Relaxed point defects in ScRhAl5 (P4/mmm)

Each is one defect in a periodic cell, named by the atoms that it adds and removes. Nearby atoms may have rearranged, and its site needn't be the most stable one. Unless it was free, the lattice is the bulk crystal's, which may come from another functional.

One interstitial P atom (Al50PRh10Sc10), relaxed in r2SCAN with the lattice free:
71
Lattice="8.3986 -4.1993 6.7818 8.3986 -4.1993 -6.7818 4.1993 8.3986 -6.7818" pbc="T T T"
Rh 12.564 4.179 -10.266
Al 10.501 -0.015 -8.784
Al 14.723 0.024 -8.816
Al 12.572 2.131 -8.815
Al 10.506 4.172 -8.831
Al 8.426 6.271 -8.816
Al 10.499 -2.102 -6.818
Sc 8.382 0.013 -6.818
Sc 12.614 0.015 -6.818
Sc 16.798 -0.003 -6.82
Al 10.515 2.132 -6.815
Al 14.708 2.111 -6.819
Sc 8.399 4.197 -6.82
Al 6.283 6.262 -6.815
Al 10.497 -4.198 -4.859
Al 8.403 -2.1 -4.859
Al 12.595 -2.104 -4.859
Al 10.501 -0.006 -4.859
Al 16.757 -2.1 -4.797
Al 6.276 -0.043 -4.812
Al 14.724 0.032 -4.815
Al 18.871 -0.037 -4.815
Al 8.364 2.123 -4.815
Al 12.558 2.12 -4.812
Al 6.302 4.237 -4.796
Al 10.496 4.156 -4.796
Al 4.24 6.273 -4.812
Al 8.434 6.27 -4.815
Al 4.491 2.097 -4.653
Rh 12.616 -4.236 -3.484
Rh 8.382 0.032 -3.484
Rh 12.633 0.015 -3.484
Rh 16.77 -4.164 -3.351
Rh 4.227 -0.04 -3.351
Rh 16.798 -0.003 -3.419
Rh 4.238 4.224 -3.351
Rh 8.399 4.197 -3.419
Rh 12.561 4.169 -3.351
Al 10.495 -4.328 -2.217
Al 8.273 -2.098 -2.217
Al 12.724 -2.106 -2.217
Al 10.503 0.123 -2.217
Al 12.623 -6.295 -2.049
Al 16.81 -6.299 -2.002
Al 14.664 -4.228 -2.033
Al 16.771 -2.077 -2.035
Al 2.098 0.01 -2.002
Al 6.334 0.023 -2.033
Al 14.691 0.022 -2.049
Al 4.187 2.095 -2.002
Al 8.375 2.09 -2.049
Al 12.624 2.063 -2.033
Al 10.473 4.17 -2.035
P 10.499 -2.102 -1.115
Al 14.663 -6.286 -0.033
Sc 8.542 -4.062 -0.019
Sc 12.458 -4.059 -0.019
Al 6.314 -2.112 -0.038
Al 14.684 -2.092 -0.038
Sc 8.539 -0.145 -0.019
Sc 12.456 -0.143 -0.019
Sc 4.217 -0.018 -0.036
Al 6.334 2.081 -0.033
Al 10.489 2.083 -0.038
Sc 12.583 4.179 -0.036
Al 10.499 -2.102 1.15
Al 12.639 -6.304 1.985
Al 6.323 0.037 1.97
Al 10.499 -4.493 2.129
Al 8.108 -2.103 2.129
Al 10.498 0.289 2.129
